Relaxed structures from a DFT study of these cases:
- MoO2Cl2 adsorbed on a full inhibitor layer of ethanol (bound by EtOH + OH* → C2H5O* + H2O; 4.1 per nm²) on amorphous TiO2 with 4.1 OH per nm²
- the reaction [C2H5O]* + MoO2Cl2 → Cl* + [C2H5O]MoO2Cl at a full inhibitor layer of ethanol (bound by EtOH + OH* → C2H5O* + H2O; 4.1 per nm²) on amorphous TiO2 with 4.1 OH per nm²
- MoO2Cl2 adsorbed on a full inhibitor layer of ethanol (bound by EtOH + OH* → C2H5O* + H2O; 4.1 per nm²), less one molecule per cell, on amorphous TiO2 with 4.1 OH per nm²
- the reaction O-H* + MoO2Cl2 → O-MoO2Cl* + HCl at a full inhibitor layer of ethanol (bound by EtOH + OH* → C2H5O* + H2O; 4.1 per nm²), less one molecule per cell, on amorphous TiO2 with 4.1 OH per nm²
- the reaction [C2H5O]* + MoO2Cl2 → Cl* + [C2H5O]MoO2Cl at a full inhibitor layer of ethanol (bound by EtOH + OH* → C2H5O* + H2O; 4.1 per nm²), less one molecule per cell, on amorphous TiO2 with 4.1 OH per nm²

They can include metastable forms and reference structures, such as a clean host or a free molecule. Learned potentials proposed many of the starting structures, and made any amorphous part.

A slab (C10H26O75Ti36), relaxed in r2SCAN+rVV10 with the first 47 atoms held:
147
Lattice="13 0 0 -6.5 11.2583 0 0 0 27.5" pbc="T T F"
O 7.145 3.862 6
O -3.152 5.491 6.403
O 4.19 3.112 6.476
O 3.922 0.177 6.751
Ti 8.773 4.061 6.781
O -2.293 8.465 6.923
O 9.6 2.466 7.042
Ti 5.65 3.967 7.069
Ti -2.344 6.75 7.476
Ti 3.905 1.723 7.724
O 5.365 5.664 7.66
Ti -2.189 10.043 7.885
O -0.652 6.258 7.987
Ti 9.406 1.253 8.396
O 8.118 4.448 8.43
O 4.618 8.38 8.356
O 4.009 11.092 8.418
O 5.609 2.754 8.466
O 7.615 0.843 8.588
O 2.293 1.978 8.579
O -0.467 9.516 8.633
O -3.709 9.711 8.83
Ti 5.281 6.845 9.042
O 4.681 0.531 9.054
O -3.212 6.684 9.059
O 7.301 7.459 9.077
O 1.489 4.777 9.332
O 6.505 10.214 9.357
Ti 4.756 9.804 9.48
Ti 6.247 1.338 9.596
Ti 8.244 5.801 9.605
Ti 0.101 5.889 9.558
Ti -5.105 9.102 9.731
O 9.809 2.031 9.945
O 3.756 6.204 9.909
Ti 1.299 1.832 10.098
Ti 0.307 9.35 10.187
O 2.165 9.78 10.227
O -0.526 1.768 10.281
O 6.402 5.481 10.282
O 0.693 7.411 10.531
Ti 2.87 4.807 10.566
O -1.097 5.112 10.661
O 4.293 3.589 10.766
O 5.373 8.192 10.752
O -0.17 11.157 10.923
O 1.778 0.325 10.963
O 6.788 2.583 11.067
O 8.908 5.024 11.147
Ti 10.99 1.406 11.192
O 1.798 3.078 11.329
O -1.368 8.97 11.306
O 4.401 10.717 11.264
O -4.408 8.729 11.433
Ti 5.799 4.27 11.452
Ti -2.445 4.921 11.822
Ti 2.688 10.067 11.955
O 1.988 5.446 12.127
O 8.807 0.703 12.168
O 10.692 3.044 12.153
Ti -2.851 8.586 12.296
O 4.695 5.626 12.393
Ti 1.466 7.262 12.373
Ti 5.056 7.543 12.372
O 3.145 8.163 12.42
O 0.944 9.402 12.421
O -2.476 6.752 12.508
Ti 7.502 1.825 12.637
Ti -0.723 10.432 12.638
Ti 2.196 0.141 12.726
O -2.682 10.568 12.752
O 6.821 7.004 12.981
O 11.936 1.2 13.07
Ti 1.873 3.496 13.193
O 6.334 3.935 13.322
O 6.275 0.767 13.449
O 2.262 1.717 13.532
O 5.509 8.998 13.492
O -5.526 10.372 13.605
O -2.208 4.744 13.793
O 0.502 7.034 13.789
Ti -1.448 2.97 13.878
O 0.27 3.578 13.991
Ti 7.35 8.374 13.973
Ti 5.49 10.843 13.958
O 8.377 2.607 14.111
O -3.71 8.19 14.068
O -1.046 9.252 14.092
O 3.573 10.552 14.09
Ti 4.768 5.005 14.221
O 3.231 4.093 14.272
Ti -2.946 6.416 14.355
O 4.406 6.72 14.761
H 7.19 0.352 14.858
O 8.54 5.641 14.938
Ti 7.471 4.163 14.999
Ti -0.137 8.258 15.242
O 10.779 2.428 15.408
O 7.898 0.336 15.532
O 1.591 8.841 15.472
O -1.598 6.738 15.615
O 5.993 11.255 15.605
O 5.903 4.659 15.683
O 6.842 8.078 15.684
Ti 2.825 10.103 15.701
Ti 9.048 1.892 15.793
H 1.547 1.744 15.883
H 0.548 5.168 15.931
H -5.146 10.539 16.067
Ti 5.138 7.638 16.189
H -2.283 10.28 16.206
O 8.181 3.247 16.515
O 4.147 9.124 16.498
C -5.918 11.182 16.504
H -1.872 4.929 16.582
C -1.329 5.867 16.735
C 1.144 1.3 16.792
C 0.159 5.618 16.845
O -0.795 8.994 16.776
O 9.69 0.411 16.975
H 0.706 6.545 17.057
H -3.435 8.254 17.078
C -1.904 9.79 17.116
H 0.379 1.966 17.195
H 6.725 10.687 17.414
H 1.952 1.218 17.523
H 7.819 6.143 17.521
H -1.721 6.361 17.628
H 11.452 1.215 17.653
H 0.36 4.945 17.68
O 5.196 6.736 17.721
C -3.011 8.983 17.771
H -1.558 10.576 17.798
C 10.653 0.563 18.016
H 5.785 4.822 18.116
H -3.82 9.646 18.087
H 4.578 10.836 18.219
C 5.934 5.829 18.515
C 7.407 6.179 18.531
H -2.636 8.461 18.653
H 7.562 7.185 18.929
H 9.561 2.125 19.035
C 9.993 1.145 19.248
H 7.954 5.467 19.152
H 5.515 5.867 19.527
H 9.197 0.491 19.605
H 10.729 1.263 20.046

A slab (C10ClH25MoO77Ti36), relaxed in r2SCAN+rVV10 with the first 47 atoms held:
150
Lattice="13 0 0 -6.5 11.2583 0 0 0 27.5" pbc="T T F"
O 7.145 3.862 6
O -3.152 5.491 6.403
O 4.19 3.112 6.476
O 3.922 0.177 6.751
Ti 8.773 4.061 6.781
O -2.293 8.465 6.923
O 9.6 2.466 7.042
Ti 5.65 3.967 7.069
Ti -2.344 6.75 7.476
Ti 3.905 1.723 7.724
O 5.365 5.664 7.66
Ti -2.189 10.043 7.885
O -0.652 6.258 7.987
Ti 9.406 1.253 8.396
O 8.118 4.448 8.43
O 4.618 8.38 8.356
O 4.009 11.092 8.418
O 5.609 2.754 8.466
O 7.615 0.843 8.588
O 2.293 1.978 8.579
O -0.467 9.516 8.633
O -3.709 9.711 8.83
Ti 5.281 6.845 9.042
O 4.681 0.531 9.054
O -3.212 6.684 9.059
O 7.301 7.459 9.077
O 1.489 4.777 9.332
O 6.505 10.214 9.357
Ti 4.756 9.804 9.48
Ti 6.247 1.338 9.596
Ti 8.244 5.801 9.605
Ti 0.101 5.889 9.558
Ti -5.105 9.102 9.731
O 9.809 2.031 9.945
O 3.756 6.204 9.909
Ti 1.299 1.832 10.098
Ti 0.307 9.35 10.187
O 2.165 9.78 10.227
O -0.526 1.768 10.281
O 6.402 5.481 10.282
O 0.693 7.411 10.531
Ti 2.87 4.807 10.566
O -1.097 5.112 10.661
O 4.293 3.589 10.766
O 5.373 8.192 10.752
O -0.17 11.157 10.923
O 1.778 0.325 10.963
O 6.789 2.572 11.079
O 8.9 5.025 11.147
Ti 10.992 1.411 11.2
O -1.381 8.973 11.249
O 1.798 3.085 11.33
O 4.383 10.719 11.262
O -4.392 8.759 11.433
Ti 5.799 4.262 11.451
Ti -2.449 4.914 11.815
Ti 2.673 10.116 11.948
O 10.684 3.045 12.146
O 1.966 5.486 12.113
O 8.787 0.695 12.198
Ti 1.534 7.283 12.339
Ti -2.818 8.59 12.284
O 4.679 5.623 12.363
Ti 5.083 7.534 12.377
O 3.139 8.164 12.376
O 0.933 9.407 12.435
O -2.491 6.753 12.489
Ti -0.718 10.48 12.616
Ti 2.186 0.103 12.726
Ti 7.466 1.831 12.683
O -2.668 10.569 12.764
O 6.822 6.996 12.973
O 11.896 1.17 13.085
Ti 1.871 3.44 13.206
O 6.27 3.907 13.33
O 6.185 0.793 13.415
O 2.261 1.676 13.539
O 5.506 9.007 13.472
O -5.516 10.352 13.631
O -2.155 4.783 13.77
Ti -1.456 2.957 13.877
O -1.123 9.072 13.947
O 8.389 2.689 14.049
O 0.281 3.554 13.996
O 0.753 7.121 13.955
Ti 7.342 8.375 13.982
Ti 5.438 10.829 14.023
O -3.729 8.157 14.069
Ti 4.73 5.016 14.195
O 3.568 10.517 14.231
O 3.201 4.088 14.274
Ti -2.97 6.4 14.338
O 4.358 6.752 14.672
Ti 7.426 4.159 15.01
O 8.565 5.602 14.959
Ti -0.225 8.154 15.112
O 10.747 2.508 15.372
O 8.019 0.333 15.525
O 12.545 0.013 15.628
O -1.575 6.775 15.625
Ti 8.978 1.85 15.742
O 5.87 4.774 15.655
O 6.823 8.05 15.676
H 0.485 4.989 15.814
H -2.863 9.564 15.789
H 1.731 1.639 15.866
Ti 2.812 10.242 15.932
O 1.248 8.913 16.085
H -5.129 10.467 16.071
Ti 5.105 7.581 16.159
O 8.007 3.173 16.475
O 4.135 9.062 16.459
C -5.86 11.155 16.511
H -1.903 4.953 16.552
C 0.182 5.481 16.736
C -1.284 5.841 16.712
O -1.059 9.236 16.676
C 1.286 1.241 16.777
C -2.438 9.63 16.793
O 9.992 0.555 16.875
H 0.817 6.357 16.907
H 0.56 1.965 17.15
H -2.442 10.677 17.106
H -3.302 7.744 17.416
H 6.772 10.691 17.433
H 2.072 1.127 17.527
H 0.364 4.807 17.575
H 7.678 5.972 17.644
H -1.595 6.333 17.636
H 11.712 1.288 17.674
O 5.091 6.679 17.693
C -3.204 8.77 17.772
H -4.216 9.164 17.89
Mo 0.538 9.426 17.923
C 10.83 0.738 18.007
H 5.555 4.724 18.07
O 2.14 10.03 18.12
H 4.635 11.007 18.357
C 5.723 5.713 18.506
C 7.207 5.99 18.629
H 9.781 2.485 18.722
H -2.723 8.766 18.752
O 0.421 8.048 18.88
Cl -0.623 11.069 19.018
C 10.092 1.502 19.086
H 7.381 6.97 19.078
H 7.682 5.229 19.252
H 9.206 0.955 19.409
H 5.239 5.746 19.488
H 10.745 1.652 19.948

A slab (C10H26O75Ti36), relaxed in r2SCAN+rVV10 with the first 47 atoms held:
147
Lattice="13 0 0 -6.5 11.2583 0 0 0 27.5" pbc="T T F"
O 7.145 3.862 6
O -3.152 5.491 6.403
O 4.19 3.112 6.476
O 3.922 0.177 6.751
Ti 8.773 4.061 6.781
O -2.293 8.465 6.923
O 9.6 2.466 7.042
Ti 5.65 3.967 7.069
Ti -2.344 6.75 7.476
Ti 3.905 1.723 7.724
O 5.365 5.664 7.66
Ti -2.189 10.043 7.885
O -0.652 6.258 7.987
Ti 9.406 1.253 8.396
O 8.118 4.448 8.43
O 4.618 8.38 8.356
O 4.009 11.092 8.418
O 5.609 2.754 8.466
O 7.615 0.843 8.588
O 2.293 1.978 8.579
O -0.467 9.516 8.633
O -3.709 9.711 8.83
Ti 5.281 6.845 9.042
O 4.681 0.531 9.054
O -3.212 6.684 9.059
O 7.301 7.459 9.077
O 1.489 4.777 9.332
O 6.505 10.214 9.357
Ti 4.756 9.804 9.48
Ti 6.247 1.338 9.596
Ti 8.244 5.801 9.605
Ti 0.101 5.889 9.558
Ti -5.105 9.102 9.731
O 9.809 2.031 9.945
O 3.756 6.204 9.909
Ti 1.299 1.832 10.098
Ti 0.307 9.35 10.187
O 2.165 9.78 10.227
O -0.526 1.768 10.281
O 6.402 5.481 10.282
O 0.693 7.411 10.531
Ti 2.87 4.807 10.566
O -1.097 5.112 10.661
O 4.293 3.589 10.766
O 5.373 8.192 10.752
O -0.17 11.157 10.923
O 1.778 0.325 10.963
O 6.787 2.586 11.066
O 8.908 5.027 11.148
Ti 10.99 1.407 11.192
O 1.799 3.079 11.328
O -1.368 8.97 11.317
O 4.4 10.72 11.262
O -4.417 8.728 11.432
Ti 5.798 4.27 11.45
Ti -2.445 4.923 11.823
Ti 2.687 10.072 11.954
O 1.992 5.447 12.128
O 8.804 0.702 12.167
O 10.686 3.045 12.155
Ti -2.864 8.584 12.294
O 4.693 5.633 12.386
Ti 1.471 7.263 12.37
Ti 5.061 7.55 12.376
O 3.145 8.164 12.418
O 0.945 9.395 12.418
O -2.477 6.755 12.506
Ti 7.496 1.823 12.637
Ti -0.724 10.421 12.646
Ti 2.197 0.139 12.73
O -2.685 10.558 12.764
O 6.815 7.002 13
O 11.945 1.205 13.064
Ti 1.879 3.494 13.192
O 6.321 3.936 13.324
O 6.267 0.768 13.444
O 2.273 1.717 13.531
O 5.515 9.004 13.496
O -5.517 10.376 13.625
O -2.189 4.753 13.791
O 0.504 7.017 13.788
Ti -1.449 2.974 13.876
O 0.276 3.571 13.983
Ti 7.344 8.37 14.002
Ti 5.501 10.853 13.958
O 8.369 2.616 14.106
O -3.709 8.192 14.067
O -1.022 9.275 14.125
O 3.582 10.568 14.078
Ti 4.764 5.015 14.209
O 3.234 4.097 14.278
Ti -2.94 6.423 14.355
O 4.382 6.739 14.744
H 7.186 0.352 14.849
O 8.548 5.635 14.926
Ti 7.465 4.175 14.997
Ti -0.09 8.244 15.23
O 10.769 2.439 15.404
O 1.63 8.84 15.423
O 7.898 0.337 15.518
O 12.483 0.022 15.603
O -1.597 6.757 15.615
O 5.899 4.7 15.675
O 6.831 8.058 15.7
Ti 2.841 10.116 15.688
Ti 9.037 1.899 15.787
H 1.513 1.85 15.87
H 0.456 5.046 15.892
H -2.292 10.784 15.941
H -5.133 10.669 16.114
Ti 5.105 7.62 16.185
C 0.559 0.03 16.519
O 8.161 3.248 16.51
O 4.163 9.14 16.481
H -1.958 4.982 16.615
C -1.347 5.882 16.738
C 1.042 1.446 16.766
C 0.122 5.529 16.81
O -0.643 8.839 16.869
O 9.681 0.421 16.971
H 0.212 2.098 17.043
H 0.736 6.417 16.999
C -2.153 10.707 17.021
H -2.678 8.618 17.089
H 3.551 4.5 17.205
H 5.174 0.101 17.31
C -1.86 9.273 17.422
H 6.71 10.811 17.441
H -3.062 11.056 17.516
H 1.775 1.456 17.575
H 0.294 4.847 17.645
H -1.675 6.41 17.637
H 11.419 1.238 17.696
O 5.031 6.699 17.7
C 10.622 0.571 18.033
H 5.841 4.872 18.128
H 4.556 10.847 18.23
C 3.689 4.775 18.253
C 5.005 5.502 18.445
H -1.791 9.189 18.514
H 2.855 5.406 18.564
H 3.677 3.861 18.85
H 9.491 2.106 19.051
C 9.93 1.127 19.26
H 5.148 5.768 19.498
H 9.135 0.459 19.591
H 10.649 1.242 20.074

A slab (C10Cl2H26MoO77Ti36), relaxed in r2SCAN+rVV10 with the first 47 atoms held:
152
Lattice="13 0 0 -6.5 11.2583 0 0 0 27.5" pbc="T T F"
O 7.145 3.862 6
O -3.152 5.491 6.403
O 4.19 3.112 6.476
O 3.922 0.177 6.751
Ti 8.773 4.061 6.781
O -2.293 8.465 6.923
O 9.6 2.466 7.042
Ti 5.65 3.967 7.069
Ti -2.344 6.75 7.476
Ti 3.905 1.723 7.724
O 5.365 5.664 7.66
Ti -2.189 10.043 7.885
O -0.652 6.258 7.987
Ti 9.406 1.253 8.396
O 8.118 4.448 8.43
O 4.618 8.38 8.356
O 4.009 11.092 8.418
O 5.609 2.754 8.466
O 7.615 0.843 8.588
O 2.293 1.978 8.579
O -0.467 9.516 8.633
O -3.709 9.711 8.83
Ti 5.281 6.845 9.042
O 4.681 0.531 9.054
O -3.212 6.684 9.059
O 7.301 7.459 9.077
O 1.489 4.777 9.332
O 6.505 10.214 9.357
Ti 4.756 9.804 9.48
Ti 6.247 1.338 9.596
Ti 8.244 5.801 9.605
Ti 0.101 5.889 9.558
Ti -5.105 9.102 9.731
O 9.809 2.031 9.945
O 3.756 6.204 9.909
Ti 1.299 1.832 10.098
Ti 0.307 9.35 10.187
O 2.165 9.78 10.227
O -0.526 1.768 10.281
O 6.402 5.481 10.282
O 0.693 7.411 10.531
Ti 2.87 4.807 10.566
O -1.097 5.112 10.661
O 4.293 3.589 10.766
O 5.373 8.192 10.752
O -0.17 11.157 10.923
O 1.778 0.325 10.963
O 6.782 2.576 11.075
Ti 10.992 1.421 11.202
O 8.902 5.034 11.152
O 1.798 3.082 11.334
O -1.386 8.983 11.283
O 4.39 10.722 11.268
Ti 5.798 4.269 11.447
O -4.412 8.769 11.435
Ti -2.448 4.94 11.824
Ti 2.683 10.091 11.94
O 1.993 5.476 12.115
O 8.801 0.697 12.166
O 10.688 3.064 12.152
Ti 1.499 7.266 12.323
Ti -2.858 8.606 12.309
O 4.693 5.633 12.373
Ti 5.071 7.555 12.383
O 3.129 8.163 12.401
O 0.935 9.36 12.394
O -2.491 6.778 12.495
Ti 7.477 1.802 12.645
Ti 2.181 0.119 12.733
Ti -0.719 10.371 12.658
O -2.681 10.578 12.783
O 6.801 7.034 12.986
O 11.933 1.213 13.076
Ti 1.884 3.457 13.204
O 6.3 3.92 13.318
O 6.291 0.708 13.469
O 5.471 9.032 13.502
O 2.254 1.69 13.553
O -5.536 10.38 13.646
O -2.161 4.798 13.781
O 0.507 6.95 13.786
Ti -1.428 3.006 13.87
O 0.295 3.593 13.993
Ti 7.312 8.402 14.014
O -1.093 9.098 14.027
Ti 5.449 10.874 14.008
O 8.355 2.611 14.092
O -3.762 8.206 14.056
Ti 4.754 5.012 14.196
O 3.553 10.647 14.19
O 3.245 4.07 14.265
Ti -2.971 6.444 14.339
O 4.365 6.738 14.705
H 7.189 0.39 14.936
O 8.509 5.647 14.853
Ti 7.447 4.179 14.974
Ti -0.03 8.083 15.116
O 1.453 9.072 15.227
H 5.019 0.266 15.434
O 10.784 2.504 15.381
O 12.48 0.036 15.639
O 7.862 0.428 15.641
O 5.89 4.716 15.663
O -1.793 6.915 15.72
O 6.798 8.062 15.706
Ti 9.061 1.949 15.789
Ti 2.787 10.171 15.807
H 1.502 1.86 15.948
H -2.683 9.443 16.027
Ti 5.071 7.589 16.175
H -5.151 10.67 16.176
C 4.599 0.158 16.432
H 3.628 0.656 16.435
O 4.099 9.092 16.438
O 8.179 3.307 16.492
C 0.537 0.035 16.572
H 10.354 4.519 16.748
C 1.023 1.446 16.836
O -0.824 9.248 16.849
C -2.096 9.965 16.786
O 9.812 0.537 16.92
C -2.314 6.625 17.047
H 0.196 2.102 17.111
H -3.377 6.895 17.056
Cl 0.883 6.923 17.14
H 5.243 0.661 17.154
H 3.66 4.381 17.289
H -1.045 4.929 17.397
C -2.105 5.181 17.422
H 6.671 10.812 17.485
H 1.746 1.445 17.655
O 5.023 6.672 17.686
H -1.8 7.285 17.744
H -2.581 9.851 17.758
H 11.48 1.233 17.879
O 1.88 9.798 17.938
C 10.586 0.648 18.111
H 5.937 4.912 18.171
C 3.794 4.697 18.326
H -2.486 5.017 18.433
Mo 0.349 9.204 18.387
H 4.394 10.896 18.395
C 5.067 5.503 18.475
H 2.927 5.285 18.626
H 9.476 2.316 18.916
H 3.849 3.804 18.953
C 9.778 1.307 19.207
O -0.431 10.485 19.155
H 8.881 0.728 19.426
H 5.206 5.818 19.515
H 10.377 1.383 20.118
Cl 0.464 7.822 20.209

A slab (C8ClH21O74Ti36), relaxed in r2SCAN+rVV10 with the first 47 atoms held:
140
Lattice="13 0 0 -6.5 11.2583 0 0 0 27.5" pbc="T T F"
O 7.145 3.862 6
O -3.152 5.491 6.403
O 4.19 3.112 6.476
O 3.922 0.177 6.751
Ti 8.773 4.061 6.781
O -2.293 8.465 6.923
O 9.6 2.466 7.042
Ti 5.65 3.967 7.069
Ti -2.344 6.75 7.476
Ti 3.905 1.723 7.724
O 5.365 5.664 7.66
Ti -2.189 10.043 7.885
O -0.652 6.258 7.987
Ti 9.406 1.253 8.396
O 8.118 4.448 8.43
O 4.618 8.38 8.356
O 4.009 11.092 8.418
O 5.609 2.754 8.466
O 7.615 0.843 8.588
O 2.293 1.978 8.579
O -0.467 9.516 8.633
O -3.709 9.711 8.83
Ti 5.281 6.845 9.042
O 4.681 0.531 9.054
O -3.212 6.684 9.059
O 7.301 7.459 9.077
O 1.489 4.777 9.332
O 6.505 10.214 9.357
Ti 4.756 9.804 9.48
Ti 6.247 1.338 9.596
Ti 8.244 5.801 9.605
Ti 0.101 5.889 9.558
Ti -5.105 9.102 9.731
O 9.809 2.031 9.945
O 3.756 6.204 9.909
Ti 1.299 1.832 10.098
Ti 0.307 9.35 10.187
O 2.165 9.78 10.227
O -0.526 1.768 10.281
O 6.402 5.481 10.282
O 0.693 7.411 10.531
Ti 2.87 4.807 10.566
O -1.097 5.112 10.661
O 4.293 3.589 10.766
O 5.373 8.192 10.752
O -0.17 11.157 10.923
O 1.778 0.325 10.963
O 6.787 2.59 11.062
O 8.914 5.033 11.149
Ti 10.993 1.417 11.198
O 1.793 3.083 11.335
O 4.397 10.725 11.259
Ti 5.797 4.271 11.449
O -4.451 8.724 11.428
O -1.355 8.959 11.351
Ti -2.439 4.92 11.828
Ti 2.683 10.096 11.943
O 1.982 5.479 12.116
O 8.793 0.696 12.16
O 10.681 3.048 12.174
Ti 1.487 7.269 12.333
Ti -2.893 8.568 12.27
O 4.681 5.631 12.371
Ti 5.065 7.549 12.377
O 3.13 8.15 12.391
O 0.943 9.359 12.397
O -2.462 6.757 12.494
Ti 7.47 1.814 12.633
Ti 2.22 0.119 12.724
Ti -0.713 10.369 12.711
O -2.677 10.502 12.802
O 6.801 6.993 12.984
O 11.986 1.222 13.053
Ti 1.892 3.456 13.207
O 6.303 3.927 13.316
O 6.25 0.762 13.437
O 2.304 1.69 13.535
O 5.515 9.016 13.485
O -5.503 10.367 13.609
O -2.12 4.786 13.794
O 0.462 6.943 13.79
Ti -1.423 2.988 13.888
O 0.308 3.555 14.015
O -3.727 8.194 14.023
Ti 7.333 8.361 13.991
Ti 5.544 10.877 13.955
O 8.35 2.611 14.091
O 3.628 10.641 14.069
Ti 4.762 5.024 14.198
O 3.245 4.087 14.265
Ti -2.929 6.431 14.341
O -0.893 9.342 14.281
O 4.366 6.756 14.701
O 8.54 5.629 14.846
H 7.171 0.338 14.875
Ti 7.456 4.181 14.977
O 1.684 8.935 15.106
Ti 0.085 8.101 15.156
O 10.763 2.443 15.383
O 7.891 0.347 15.534
O 12.54 0.03 15.601
Ti 2.865 10.161 15.646
O 5.898 4.733 15.66
O -1.755 6.987 15.678
O 6.825 8.039 15.686
Ti 9.031 1.916 15.776
H 1.67 1.686 15.917
H -5.142 10.494 16.105
Ti 5.081 7.618 16.159
O 4.142 9.143 16.447
O 8.16 3.274 16.491
C -5.892 11.172 16.524
H -3.559 7.291 16.678
C 1.225 1.264 16.819
O 9.706 0.453 16.945
C -2.511 7.071 16.926
H 3.341 4.639 16.972
H -2.811 4.944 17.133
H 0.488 1.97 17.204
H 6.71 10.699 17.428
H -2.113 7.918 17.481
Cl 0.442 7.887 17.462
H 2.012 1.142 17.566
H 11.492 1.232 17.59
C -2.387 5.779 17.696
O 4.983 6.697 17.662
H -1.34 5.573 17.918
C 10.67 0.63 17.985
C 3.331 4.971 18.012
H 2.547 5.72 18.131
H 5.476 4.809 18.244
H 4.556 10.9 18.244
C 4.678 5.539 18.409
H 3.091 4.11 18.64
H -2.936 5.861 18.636
H 9.63 2.285 18.906
C 10.026 1.303 19.177
H 4.679 5.826 19.466
H 9.207 0.697 19.568
H 10.763 1.444 19.97

A molecule (C2ClH5MoO3), relaxed in r2SCAN+rVV10:
12
C2ClH5MoO3
C -1.555 0.947 -0.547
C -0.591 -0.181 -0.821
O 0.702 0.147 -0.294
H -2.53 0.707 -0.974
H -1.199 1.874 -0.995
H -1.677 1.098 0.525
H -0.932 -1.119 -0.373
H -0.453 -0.339 -1.893
Mo 1.725 -0.553 1.076
O 0.757 -1.596 1.98
O 2.249 0.697 2.08
Cl 3.505 -1.683 0.237
